Relaxed structures from a DFT study of Cl at the coincidence interface of Cu(111) with Ru(0001)

They can include metastable forms and reference structures, such as a clean host or a free molecule. Learned potentials proposed many of the starting structures, and made any amorphous part.

A periodic cell (ClCu90Ru48), relaxed in r2SCAN with the first 25 atoms held:
139
Lattice="8.8487 2.1895 0 -6.3205 6.5684 0 0 0 23.3596" pbc="T T T"
Ru 1.865 1.82 19.224
Ru -0.64 2.51 19.224
Ru 6.286 2.876 19.211
Ru 3.736 3.631 19.201
Ru 1.248 4.398 19.211
Ru -1.245 5.075 19.206
Ru 5.706 5.415 19.201
Ru -3.764 5.81 19.211
Ru 3.176 6.228 19.201
Ru -6.305 6.564 19.224
Ru 0.625 6.946 19.206
Ru -1.931 7.631 19.206
Cu 0.414 1.442 21.442
Cu 3.009 1.428 21.478
Cu 5.542 1.465 21.459
Cu 1.751 3.516 21.503
Cu -0.872 3.696 21.478
Cu 6.797 3.752 21.503
Cu 0.398 5.747 21.459
Cu -4.779 5.815 21.503
Cu -2.171 5.871 21.459
Cu 1.633 7.959 21.478
Cu 4.341 3.645 21.597
Cu -3.459 3.742 21.597
Cu 2.886 5.696 21.597
Cu 1.666 0.768 0.17
Cu 0.379 2.927 0.171
Cu 2.949 2.933 0.219
Cu 5.509 2.925 0.233
Cu 8.001 2.92 0.173
Cu -2.135 2.952 0.216
Cu -0.894 5.133 0.185
Cu 1.628 5.085 0.231
Cu -3.411 5.174 0.224
Cu -2.107 7.333 0.186
Cu 0.405 7.286 0.19
Cu 2.913 7.296 0.216
Cu 4.192 5.125 0.276
Cu 1.644 2.242 2.249
Cu -5.922 6.614 2.249
Cu -0.88 2.223 2.251
Cu 4.19 2.238 2.266
Cu 6.728 2.219 2.263
Cu -2.153 4.427 2.263
Cu 0.363 4.413 2.259
Cu 2.908 4.42 2.288
Cu 5.45 4.418 2.289
Cu -3.402 6.636 2.255
Cu -0.876 6.611 2.252
Cu 1.652 6.601 2.269
Cu 4.181 6.622 2.284
Cu 0.374 1.534 4.312
Cu 2.902 1.542 4.314
Cu 5.437 1.527 4.314
Cu -3.419 3.72 4.335
Cu -0.901 3.715 4.32
Cu 1.627 3.725 4.321
Cu 4.166 3.718 4.333
Cu 6.7 3.71 4.325
Cu -4.673 5.92 4.322
Cu -2.154 5.912 4.309
Cu 0.374 5.905 4.317
Cu 2.909 5.912 4.334
Cu 1.654 8.098 4.317
Cu 1.618 0.848 6.369
Cu -2.169 2.992 6.379
Cu 0.351 3.026 6.38
Cu 2.872 3.033 6.378
Cu 5.416 3.008 6.381
Cu 7.957 3.018 6.387
Cu -3.423 5.204 6.379
Cu -0.901 5.208 6.371
Cu 1.635 5.218 6.384
Cu 4.156 5.197 6.397
Cu -2.173 7.403 6.361
Cu 0.39 7.405 6.355
Cu 2.915 7.404 6.385
Cu -0.869 6.74 8.348
Cu 1.581 2.339 8.449
Cu 4.094 2.335 8.414
Cu 6.676 2.329 8.44
Cu -2.167 4.433 8.389
Cu 0.372 4.528 8.433
Cu -3.488 6.702 8.383
Cu 1.654 6.725 8.438
Cu 0.355 0.132 8.467
Cu -0.908 2.305 8.468
Cu 2.872 4.518 8.466
Cu 5.396 4.47 8.47
Cu 4.157 6.666 8.454
Cu 5.321 1.766 10.45
Cu 2.722 1.597 10.481
Cu -3.432 3.676 10.538
Cu -0.779 3.762 10.515
Cu -4.812 5.889 10.521
Cl -2.11 5.992 10.46
Cu 0.438 6.127 10.468
Cu 0.333 1.566 10.579
Cu 4.039 3.778 10.578
Cu 6.671 3.846 10.563
Cu 1.61 3.87 10.558
Cu 2.892 5.997 10.577
Cu 1.526 8.264 10.556
Ru 3.417 2.172 12.823
Ru 0.84 2.866 12.819
Ru 7.819 3.232 12.811
Ru -1.708 3.587 12.849
Ru 5.298 3.987 12.829
Ru 2.751 4.686 12.833
Ru 4.608 6.552 12.833
Ru -4.835 6.931 12.815
Ru 2.114 7.237 12.824
Ru -0.368 7.975 12.84
Ru 0.221 5.383 12.853
Ru -2.305 6.163 12.856
Ru 1.909 1.796 14.943
Ru -0.628 2.516 14.944
Ru 6.324 2.885 14.936
Ru -1.261 5.064 14.935
Ru -3.796 5.806 14.935
Ru 0.642 6.89 14.937
Ru -1.888 7.639 14.923
Ru 2.538 8.721 14.942
Ru 3.797 3.622 14.959
Ru 1.274 4.339 14.954
Ru 5.681 5.441 14.955
Ru 3.166 6.167 14.963
Ru 3.37 2.16 17.104
Ru 0.839 2.896 17.102
Ru 7.791 3.251 17.098
Ru -1.685 3.62 17.102
Ru 5.261 3.979 17.116
Ru 2.734 4.725 17.119
Ru 0.204 5.452 17.083
Ru -2.311 6.179 17.078
Ru 4.644 6.546 17.118
Ru -4.839 6.908 17.103
Ru 2.106 7.276 17.101
Ru -0.426 7.994 17.079

A periodic cell (ClCu90Ru48), relaxed in r2SCAN with the first 25 atoms held:
139
Lattice="8.8487 2.1895 0 -6.3205 6.5684 0 0 0 23.3596" pbc="T T T"
Ru 1.865 1.82 19.224
Ru -0.64 2.51 19.224
Ru 6.286 2.876 19.211
Ru 3.736 3.631 19.201
Ru 1.248 4.398 19.211
Ru -1.245 5.075 19.206
Ru 5.706 5.415 19.201
Ru -3.764 5.81 19.211
Ru 3.176 6.228 19.201
Ru -6.305 6.564 19.224
Ru 0.625 6.946 19.206
Ru -1.931 7.631 19.206
Cu 0.414 1.442 21.442
Cu 3.009 1.428 21.478
Cu 5.542 1.465 21.459
Cu 1.751 3.516 21.503
Cu -0.872 3.696 21.478
Cu 6.797 3.752 21.503
Cu 0.398 5.747 21.459
Cu -4.779 5.815 21.503
Cu -2.171 5.871 21.459
Cu 1.633 7.959 21.478
Cu 4.341 3.645 21.597
Cu -3.459 3.742 21.597
Cu 2.886 5.696 21.597
Cu 1.715 0.687 0.172
Cu 0.424 2.846 0.171
Cu 5.554 2.846 0.222
Cu 8.05 2.84 0.167
Cu -2.089 2.876 0.22
Cu 2.994 2.85 0.215
Cu 1.675 5.001 0.227
Cu -3.36 5.095 0.237
Cu -0.846 5.053 0.191
Cu 0.454 7.205 0.183
Cu 2.964 7.216 0.215
Cu -2.061 7.253 0.187
Cu 4.24 5.044 0.274
Cu -0.788 2.066 2.248
Cu -5.828 6.459 2.247
Cu -0.785 6.461 2.25
Cu 1.736 2.085 2.251
Cu 4.28 2.087 2.263
Cu 6.818 2.067 2.251
Cu -2.058 4.275 2.272
Cu 0.457 4.257 2.258
Cu 2.999 4.266 2.281
Cu 5.541 4.264 2.285
Cu 1.745 6.446 2.26
Cu -3.307 6.483 2.268
Cu 4.274 6.468 2.287
Cu 0.516 1.298 4.313
Cu 3.042 1.32 4.322
Cu -3.281 3.496 4.338
Cu -0.76 3.48 4.314
Cu 1.765 3.492 4.316
Cu 4.297 3.502 4.33
Cu 6.839 3.486 4.323
Cu -4.534 5.692 4.328
Cu -2.013 5.689 4.318
Cu 0.507 5.68 4.306
Cu 3.039 5.687 4.329
Cu -0.749 7.878 4.309
Cu 1.786 7.871 4.306
Cu 0.549 7.097 6.347
Cu 1.834 0.542 6.385
Cu -1.99 2.709 6.391
Cu 0.538 2.701 6.374
Cu 3.058 2.733 6.394
Cu 5.578 2.737 6.359
Cu 8.141 2.714 6.38
Cu -3.229 4.913 6.391
Cu -0.721 4.89 6.358
Cu 1.802 4.9 6.356
Cu 4.33 4.921 6.398
Cu -1.976 7.106 6.37
Cu 3.094 7.114 6.374
Cu 6.829 1.975 8.342
Cu 1.875 6.312 8.35
Cu 4.33 1.956 8.429
Cu 0.584 4.101 8.408
Cu -0.678 6.291 8.386
Cu -5.684 6.351 8.428
Cu -0.698 1.932 8.461
Cu 1.835 1.949 8.482
Cu -1.934 4.105 8.452
Cu 5.604 4.144 8.464
Cu 3.095 4.155 8.47
Cu -3.175 6.32 8.463
Cu 4.407 6.344 8.457
Cu 0.729 5.46 10.398
Cu -0.826 7.657 10.432
Cu -0.586 3.326 10.545
Cu 6.799 3.411 10.536
Cu -1.776 5.437 10.525
Cu 3.275 5.578 10.523
Cl 1.676 7.774 10.517
Cu 3.087 1.11 10.554
Cu 0.607 1.244 10.574
Cu 4.357 3.305 10.551
Cu -3.149 3.367 10.587
Cu 1.952 3.377 10.568
Cu -4.319 5.572 10.553
Ru 1.481 0.366 12.822
Ru 3.352 2.223 12.818
Ru 0.807 2.912 12.82
Ru -1.719 3.678 12.825
Ru 5.287 4.02 12.827
Ru 2.701 4.717 12.821
Ru 0.157 5.473 12.835
Ru -2.364 6.252 12.824
Ru 4.603 6.551 12.817
Ru 2.09 7.3 12.844
Ru -1.032 1.125 12.872
Ru 5.877 1.484 12.885
Ru 4.405 1.103 14.928
Ru 1.879 1.827 14.946
Ru 3.776 3.659 14.946
Ru 1.243 4.383 14.931
Ru -1.292 5.108 14.936
Ru -3.812 5.829 14.948
Ru 3.151 6.195 14.931
Ru 0.616 6.929 14.929
Ru -0.653 2.557 14.953
Ru 6.307 2.927 14.964
Ru 5.67 5.471 14.964
Ru 2.524 8.755 14.952
Ru 3.357 2.18 17.096
Ru 0.828 2.917 17.099
Ru 7.784 3.267 17.111
Ru -1.694 3.64 17.105
Ru 5.248 3.998 17.121
Ru 2.72 4.743 17.113
Ru 0.195 5.472 17.078
Ru -2.323 6.196 17.078
Ru 4.63 6.557 17.12
Ru -4.851 6.923 17.102
Ru 2.095 7.287 17.102
Ru -0.435 8.011 17.087

A periodic cell (ClCu90Ru48), relaxed in r2SCAN with the first 25 atoms held:
139
Lattice="8.8487 2.1895 0 -6.3205 6.5684 0 0 0 23.3596" pbc="T T T"
Ru 1.865 1.82 19.224
Ru -0.64 2.51 19.224
Ru 6.286 2.876 19.211
Ru 3.736 3.631 19.201
Ru 1.248 4.398 19.211
Ru -1.245 5.075 19.206
Ru 5.706 5.415 19.201
Ru -3.764 5.81 19.211
Ru 3.176 6.228 19.201
Ru -6.305 6.564 19.224
Ru 0.625 6.946 19.206
Ru -1.931 7.631 19.206
Cu 0.414 1.442 21.442
Cu 3.009 1.428 21.478
Cu 5.542 1.465 21.459
Cu 1.751 3.516 21.503
Cu -0.872 3.696 21.478
Cu 6.797 3.752 21.503
Cu 0.398 5.747 21.459
Cu -4.779 5.815 21.503
Cu -2.171 5.871 21.459
Cu 1.633 7.959 21.478
Cu 4.341 3.645 21.597
Cu -3.459 3.742 21.597
Cu 2.886 5.696 21.597
Cu 1.679 0.742 0.17
Cu -2.124 2.926 0.216
Cu 0.39 2.902 0.169
Cu 2.96 2.906 0.214
Cu 5.521 2.897 0.226
Cu 8.015 2.894 0.172
Cu -3.399 5.148 0.223
Cu -0.88 5.107 0.18
Cu 1.641 5.059 0.227
Cu -2.095 7.309 0.181
Cu 0.419 7.259 0.186
Cu 2.927 7.27 0.215
Cu 4.205 5.097 0.273
Cu -0.855 2.172 2.248
Cu 1.664 2.192 2.246
Cu -5.899 6.563 2.248
Cu -3.379 6.583 2.247
Cu -0.857 6.563 2.24
Cu 4.211 2.188 2.259
Cu 6.75 2.169 2.256
Cu -2.125 4.379 2.254
Cu 0.388 4.364 2.254
Cu 2.929 4.369 2.278
Cu 5.475 4.363 2.281
Cu 1.678 6.553 2.264
Cu 4.206 6.569 2.28
Cu 0.409 1.454 4.317
Cu 2.932 1.456 4.29
Cu 5.471 1.457 4.304
Cu -3.366 3.648 4.309
Cu -0.86 3.637 4.312
Cu 1.66 3.65 4.314
Cu 4.202 3.647 4.322
Cu 6.741 3.635 4.323
Cu -4.639 5.845 4.318
Cu -2.12 5.838 4.304
Cu 0.398 5.844 4.288
Cu 2.943 5.842 4.324
Cu 1.686 8.028 4.317
Cu 2.921 2.898 6.321
Cu 1.643 5.137 6.322
Cu 4.232 5.127 6.338
Cu -2.125 7.3 6.345
Cu 1.674 0.739 6.384
Cu -2.116 2.902 6.381
Cu 0.399 2.919 6.386
Cu 5.463 2.917 6.374
Cu 8.003 2.917 6.397
Cu -3.375 5.108 6.373
Cu -0.86 5.107 6.352
Cu 0.417 7.31 6.354
Cu 2.956 7.313 6.385
Cu 4.179 2.145 8.398
Cu 6.702 2.223 8.45
Cu -2.119 4.35 8.426
Cu 0.345 4.408 8.428
Cu -3.376 6.568 8.43
Cu -0.855 6.577 8.379
Cu 1.655 6.684 8.431
Cu 1.617 2.135 8.47
Cu -0.844 2.184 8.491
Cu 5.521 4.378 8.46
Cu -5.908 6.572 8.495
Cu 4.253 6.623 8.466
Cl 2.914 4.412 8.668
Cu 5.324 1.489 10.438
Cu -2.05 5.767 10.422
Cu 2.872 1.348 10.529
Cu -0.727 3.69 10.532
Cu 0.422 6.009 10.455
Cu 0.407 1.475 10.599
Cu -3.311 3.635 10.578
Cu 1.688 3.693 10.636
Cu 6.678 3.702 10.566
Cu -4.613 5.794 10.551
Cu 1.59 8.169 10.551
Cu 4.16 3.636 10.657
Cu 2.923 6.004 10.678
Ru 1.475 0.364 12.821
Ru 3.395 2.188 12.83
Ru 0.819 2.875 12.834
Ru 7.816 3.243 12.817
Ru -1.715 3.625 12.836
Ru 5.299 4.002 12.848
Ru 0.196 5.401 12.837
Ru -2.338 6.209 12.836
Ru 4.609 6.557 12.835
Ru 2.111 7.247 12.845
Ru -0.377 7.996 12.839
Ru 2.743 4.691 12.864
Ru 1.896 1.804 14.945
Ru -0.642 2.527 14.947
Ru 6.321 2.894 14.945
Ru -1.274 5.083 14.922
Ru -3.795 5.816 14.941
Ru 0.633 6.903 14.925
Ru -1.895 7.645 14.924
Ru 2.53 8.731 14.948
Ru 3.793 3.629 14.969
Ru 1.263 4.352 14.953
Ru 5.68 5.449 14.96
Ru 3.164 6.176 14.97
Ru 3.365 2.164 17.102
Ru 0.835 2.901 17.101
Ru 7.789 3.257 17.101
Ru -1.687 3.628 17.101
Ru 5.26 3.984 17.119
Ru 2.73 4.73 17.121
Ru 0.2 5.459 17.079
Ru -2.314 6.184 17.08
Ru 4.641 6.549 17.12
Ru -4.843 6.913 17.101
Ru 2.1 7.28 17.102
Ru -0.429 7.998 17.082

A periodic cell (ClCu90Ru48), relaxed in r2SCAN with the first 25 atoms held:
139
Lattice="8.8487 2.1895 0 -6.3205 6.5684 0 0 0 23.3596" pbc="T T T"
Ru 1.865 1.82 19.224
Ru -0.64 2.51 19.224
Ru 6.286 2.876 19.211
Ru 3.736 3.631 19.201
Ru 1.248 4.398 19.211
Ru -1.245 5.075 19.206
Ru 5.706 5.415 19.201
Ru -3.764 5.81 19.211
Ru 3.176 6.228 19.201
Ru -6.305 6.564 19.224
Ru 0.625 6.946 19.206
Ru -1.931 7.631 19.206
Cu 0.414 1.442 21.442
Cu 3.009 1.428 21.478
Cu 5.542 1.465 21.459
Cu 1.751 3.516 21.503
Cu -0.872 3.696 21.478
Cu 6.797 3.752 21.503
Cu 0.398 5.747 21.459
Cu -4.779 5.815 21.503
Cu -2.171 5.871 21.459
Cu 1.633 7.959 21.478
Cu 4.341 3.645 21.597
Cu -3.459 3.742 21.597
Cu 2.886 5.696 21.597
Cu 1.677 0.744 0.17
Cu -2.126 2.927 0.213
Cu 0.389 2.901 0.168
Cu 2.958 2.908 0.216
Cu 5.519 2.899 0.228
Cu 8.012 2.894 0.173
Cu -3.401 5.15 0.227
Cu -0.883 5.108 0.182
Cu 1.639 5.06 0.228
Cu -2.098 7.308 0.184
Cu 0.415 7.259 0.184
Cu 2.925 7.273 0.218
Cu 4.203 5.098 0.273
Cu -0.859 2.175 2.243
Cu 1.663 2.194 2.249
Cu -0.859 6.563 2.245
Cu 4.207 2.19 2.261
Cu 6.747 2.166 2.256
Cu -2.132 4.375 2.255
Cu 0.381 4.366 2.254
Cu 2.927 4.373 2.285
Cu 5.47 4.366 2.281
Cu -5.901 6.567 2.251
Cu -3.386 6.588 2.256
Cu 1.67 6.554 2.264
Cu 4.2 6.571 2.284
Cu 0.406 1.462 4.318
Cu 2.925 1.471 4.311
Cu 5.466 1.459 4.304
Cu -3.388 3.646 4.328
Cu -0.867 3.64 4.315
Cu 6.744 3.643 4.306
Cu 1.647 3.662 4.308
Cu 4.194 3.654 4.326
Cu -4.646 5.845 4.324
Cu -2.127 5.828 4.288
Cu 0.403 5.839 4.308
Cu 2.932 5.847 4.333
Cu 1.685 8.027 4.319
Cu 5.489 2.939 6.324
Cu 2.88 2.954 6.327
Cu -2.131 7.265 6.303
Cu 1.657 0.742 6.391
Cu -2.128 2.91 6.382
Cu 0.389 2.925 6.393
Cu 7.997 2.923 6.392
Cu -3.386 5.112 6.377
Cu -0.861 5.101 6.353
Cu 1.664 5.13 6.381
Cu 4.192 5.124 6.392
Cu 0.414 7.308 6.361
Cu 2.947 7.316 6.394
Cu 6.776 2.218 8.444
Cu -2.113 4.364 8.424
Cu 0.409 4.401 8.446
Cu -3.438 6.5 8.446
Cu -0.841 6.523 8.373
Cu 1.672 6.638 8.443
Cu -0.888 2.197 8.488
Cu 1.564 2.215 8.502
Cl 4.113 2.237 8.509
Cu 5.472 4.438 8.47
Cu 2.874 4.492 8.483
Cu -5.902 6.59 8.499
Cu 4.193 6.563 8.476
Cu -2.091 5.768 10.428
Cu 5.273 1.52 10.492
Cu -0.752 3.704 10.526
Cu 0.389 6.024 10.451
Cu 2.768 1.31 10.623
Cu 0.358 1.488 10.601
Cu -3.347 3.638 10.566
Cu 6.657 3.719 10.574
Cu 1.66 3.753 10.573
Cu -4.69 5.767 10.561
Cu 2.882 5.939 10.584
Cu 1.553 8.171 10.557
Cu 4.083 3.756 10.667
Ru 3.405 2.192 12.847
Ru 0.826 2.872 12.821
Ru 7.816 3.243 12.823
Ru -1.718 3.626 12.828
Ru 5.301 3.998 12.848
Ru 2.74 4.693 12.841
Ru 0.198 5.399 12.838
Ru -2.336 6.213 12.84
Ru 4.611 6.559 12.837
Ru -4.85 6.93 12.83
Ru 2.118 7.243 12.829
Ru -0.372 7.994 12.838
Ru -0.637 2.529 14.941
Ru 6.321 2.894 14.945
Ru 1.264 4.353 14.945
Ru -1.273 5.083 14.919
Ru -3.796 5.814 14.938
Ru 0.64 6.9 14.928
Ru -1.893 7.645 14.928
Ru 2.531 8.729 14.946
Ru 1.897 1.806 14.95
Ru 3.793 3.634 14.971
Ru 5.682 5.449 14.962
Ru 3.164 6.174 14.965
Ru 3.367 2.165 17.104
Ru 0.836 2.903 17.101
Ru 7.789 3.257 17.099
Ru -1.686 3.628 17.1
Ru 5.261 3.984 17.119
Ru 2.729 4.73 17.119
Ru 0.201 5.457 17.081
Ru -2.314 6.183 17.08
Ru 4.641 6.549 17.12
Ru -4.842 6.912 17.103
Ru 2.101 7.28 17.101
Ru -0.427 7.998 17.081

A periodic cell (ClCu90Ru48), relaxed in r2SCAN with the first 25 atoms held:
139
Lattice="8.8487 2.1895 0 -6.3205 6.5684 0 0 0 23.3596" pbc="T T T"
Ru 1.865 1.82 19.224
Ru -0.64 2.51 19.224
Ru 6.286 2.876 19.211
Ru 3.736 3.631 19.201
Ru 1.248 4.398 19.211
Ru -1.245 5.075 19.206
Ru 5.706 5.415 19.201
Ru -3.764 5.81 19.211
Ru 3.176 6.228 19.201
Ru -6.305 6.564 19.224
Ru 0.625 6.946 19.206
Ru -1.931 7.631 19.206
Cu 0.414 1.442 21.442
Cu 3.009 1.428 21.478
Cu 5.542 1.465 21.459
Cu 1.751 3.516 21.503
Cu -0.872 3.696 21.478
Cu 6.797 3.752 21.503
Cu 0.398 5.747 21.459
Cu -4.779 5.815 21.503
Cu -2.171 5.871 21.459
Cu 1.633 7.959 21.478
Cu 4.341 3.645 21.597
Cu -3.459 3.742 21.597
Cu 2.886 5.696 21.597
Cu 1.676 0.754 0.166
Cu -2.127 2.94 0.213
Cu 0.387 2.912 0.169
Cu 2.957 2.916 0.215
Cu 5.518 2.91 0.232
Cu 8.01 2.905 0.173
Cu -0.884 5.119 0.184
Cu 1.638 5.069 0.228
Cu -3.401 5.16 0.221
Cu -2.097 7.319 0.187
Cu 0.415 7.269 0.186
Cu 2.922 7.282 0.214
Cu 4.201 5.108 0.274
Cu -0.866 2.194 2.248
Cu 1.658 2.212 2.245
Cu -5.906 6.583 2.244
Cu -3.39 6.608 2.249
Cu -0.858 6.584 2.249
Cu 4.205 2.211 2.264
Cu 6.745 2.187 2.261
Cu -2.135 4.399 2.259
Cu 0.381 4.384 2.254
Cu 2.925 4.388 2.282
Cu 5.47 4.387 2.284
Cu 1.67 6.571 2.264
Cu 4.2 6.593 2.276
Cu 0.398 1.477 4.298
Cu 2.925 1.5 4.309
Cu 5.461 1.489 4.313
Cu -3.389 3.674 4.327
Cu -0.876 3.671 4.309
Cu 1.657 3.683 4.316
Cu 4.198 3.678 4.331
Cu 6.727 3.662 4.325
Cu -4.651 5.874 4.32
Cu -2.14 5.879 4.289
Cu 0.4 5.868 4.308
Cu 2.946 5.874 4.315
Cu 1.678 8.052 4.319
Cu 0.386 2.924 6.321
Cu -0.903 5.171 6.309
Cu 1.694 5.188 6.33
Cu 1.663 0.776 6.377
Cu -2.14 2.938 6.381
Cu 2.916 2.973 6.374
Cu 5.451 2.955 6.385
Cu 7.99 2.953 6.394
Cu -3.397 5.147 6.37
Cu 4.192 5.148 6.395
Cu -2.139 7.349 6.354
Cu 2.943 7.35 6.395
Cu 0.408 7.351 6.371
Cu 4.129 2.278 8.425
Cu -2.2 4.402 8.42
Cu -3.397 6.6 8.423
Cu -0.902 6.703 8.398
Cu -0.922 2.154 8.487
Cu 1.675 2.19 8.459
Cu 6.689 2.24 8.462
Cl 0.392 4.357 8.53
Cu 5.444 4.415 8.477
Cu 2.974 4.473 8.475
Cu -5.895 6.644 8.49
Cu 4.19 6.616 8.476
Cu 1.71 6.724 8.467
Cu -2.09 5.87 10.416
Cu 2.836 1.423 10.513
Cu 5.29 1.613 10.458
Cu 0.396 1.527 10.606
Cu -3.313 3.696 10.566
Cu 1.743 3.743 10.64
Cu 4.128 3.745 10.575
Cu -0.737 3.784 10.594
Cu 6.681 3.775 10.576
Cu -4.636 5.826 10.552
Cu 2.929 5.973 10.594
Cu 0.408 6.205 10.56
Cu 1.621 8.249 10.552
Ru 3.409 2.181 12.829
Ru 0.826 2.871 12.831
Ru 7.818 3.239 12.822
Ru -1.717 3.609 12.842
Ru 5.295 3.992 12.833
Ru 2.748 4.692 12.841
Ru -2.33 6.194 12.848
Ru 4.61 6.556 12.836
Ru -4.844 6.929 12.821
Ru 2.112 7.239 12.826
Ru -0.374 7.985 12.84
Ru 0.196 5.386 12.857
Ru 1.9 1.8 14.948
Ru 6.32 2.889 14.937
Ru -1.272 5.076 14.93
Ru -3.795 5.812 14.939
Ru 0.639 6.898 14.934
Ru -1.894 7.642 14.917
Ru 2.532 8.725 14.944
Ru -0.638 2.522 14.95
Ru 3.794 3.626 14.963
Ru 1.269 4.346 14.956
Ru 5.675 5.441 14.959
Ru 3.165 6.173 14.963
Ru 3.367 2.163 17.104
Ru 0.836 2.899 17.103
Ru 7.789 3.253 17.098
Ru -1.688 3.624 17.1
Ru 5.26 3.981 17.118
Ru 2.732 4.728 17.118
Ru 0.201 5.455 17.081
Ru -2.314 6.183 17.081
Ru 4.641 6.547 17.119
Ru -4.843 6.911 17.102
Ru 2.102 7.277 17.101
Ru -0.429 7.996 17.08

A periodic cell (ClCu90Ru48), relaxed in r2SCAN with the first 25 atoms held:
139
Lattice="8.8487 2.1895 0 -6.3205 6.5684 0 0 0 23.3596" pbc="T T T"
Ru 1.865 1.82 19.224
Ru -0.64 2.51 19.224
Ru 6.286 2.876 19.211
Ru 3.736 3.631 19.201
Ru 1.248 4.398 19.211
Ru -1.245 5.075 19.206
Ru 5.706 5.415 19.201
Ru -3.764 5.81 19.211
Ru 3.176 6.228 19.201
Ru -6.305 6.564 19.224
Ru 0.625 6.946 19.206
Ru -1.931 7.631 19.206
Cu 0.414 1.442 21.442
Cu 3.009 1.428 21.478
Cu 5.542 1.465 21.459
Cu 1.751 3.516 21.503
Cu -0.872 3.696 21.478
Cu 6.797 3.752 21.503
Cu 0.398 5.747 21.459
Cu -4.779 5.815 21.503
Cu -2.171 5.871 21.459
Cu 1.633 7.959 21.478
Cu 4.341 3.645 21.597
Cu -3.459 3.742 21.597
Cu 2.886 5.696 21.597
Cu 1.693 0.74 0.168
Cu -2.109 2.927 0.216
Cu 0.404 2.899 0.169
Cu 2.972 2.904 0.213
Cu 5.535 2.898 0.223
Cu 8.028 2.894 0.169
Cu -3.385 5.147 0.224
Cu -0.868 5.106 0.187
Cu 1.652 5.057 0.23
Cu -2.082 7.306 0.185
Cu 0.431 7.259 0.184
Cu 2.94 7.27 0.214
Cu 4.217 5.097 0.27
Cu -0.83 2.171 2.248
Cu 1.693 2.188 2.246
Cu -5.872 6.563 2.243
Cu -0.826 6.56 2.246
Cu 4.24 2.19 2.255
Cu 6.777 2.168 2.252
Cu -2.104 4.377 2.264
Cu 0.412 4.358 2.258
Cu 2.955 4.364 2.276
Cu 5.496 4.367 2.276
Cu 1.699 6.55 2.261
Cu -3.352 6.582 2.253
Cu 4.229 6.568 2.28
Cu 0.452 1.46 4.309
Cu 2.988 1.474 4.298
Cu 5.512 1.456 4.303
Cu -3.344 3.643 4.33
Cu -0.827 3.638 4.318
Cu 1.7 3.646 4.321
Cu 4.238 3.648 4.33
Cu 6.763 3.644 4.301
Cu -4.595 5.844 4.313
Cu -2.076 5.838 4.31
Cu 0.445 5.828 4.308
Cu 2.977 5.822 4.31
Cu 1.726 8.022 4.303
Cu 1.764 0.757 6.33
Cu 8.02 2.931 6.322
Cu 0.47 7.302 6.349
Cu 3.011 7.268 6.321
Cu -2.072 2.902 6.387
Cu 0.452 2.927 6.388
Cu 2.974 2.938 6.384
Cu 5.504 2.92 6.37
Cu -3.318 5.101 6.378
Cu -0.804 5.102 6.361
Cu 1.723 5.116 6.378
Cu 4.253 5.107 6.399
Cu -2.065 7.306 6.356
Cu 4.206 2.207 8.425
Cu 6.704 2.203 8.421
Cu -2.039 4.356 8.437
Cu -3.222 6.549 8.437
Cu -0.754 6.571 8.383
Cu 1.755 6.558 8.414
Cu -0.833 2.244 8.486
Cu 1.756 2.279 8.485
Cu 0.479 4.394 8.45
Cu 3.002 4.422 8.483
Cu 5.512 4.355 8.475
Cu 4.333 6.511 8.48
Cl -5.833 6.628 8.573
Cu 5.434 1.468 10.417
Cu -1.909 5.756 10.447
Cu 0.576 5.953 10.45
Cu 2.989 1.348 10.529
Cu -3.246 3.608 10.582
Cu 4.196 3.625 10.575
Cu -0.649 3.67 10.55
Cu 1.79 3.68 10.571
Cu 6.721 3.692 10.563
Cu -4.431 5.743 10.638
Cu 3.046 5.91 10.593
Cu 1.621 8.148 10.601
Cu 0.484 1.498 10.662
Ru 1.466 0.366 12.835
Ru 3.384 2.194 12.84
Ru 0.82 2.888 12.83
Ru 7.811 3.241 12.82
Ru -1.72 3.624 12.832
Ru 5.291 4.003 12.838
Ru 2.731 4.69 12.84
Ru 0.174 5.408 12.833
Ru -2.358 6.213 12.838
Ru 4.606 6.547 12.848
Ru 2.108 7.228 12.84
Ru -0.395 7.997 12.844
Ru -0.646 2.529 14.949
Ru 6.314 2.896 14.941
Ru 1.256 4.356 14.941
Ru -1.283 5.083 14.923
Ru 0.627 6.901 14.927
Ru -1.901 7.646 14.919
Ru 2.523 8.729 14.949
Ru 1.89 1.806 14.951
Ru 3.787 3.633 14.96
Ru 5.674 5.445 14.965
Ru -3.802 5.813 14.952
Ru 3.159 6.173 14.97
Ru 3.363 2.166 17.101
Ru 0.831 2.903 17.102
Ru 7.785 3.257 17.102
Ru -1.69 3.627 17.101
Ru 5.256 3.983 17.12
Ru 2.725 4.729 17.118
Ru 0.197 5.457 17.078
Ru -2.317 6.184 17.081
Ru 4.637 6.548 17.122
Ru -4.847 6.913 17.104
Ru 2.097 7.279 17.101
Ru -0.431 7.999 17.082
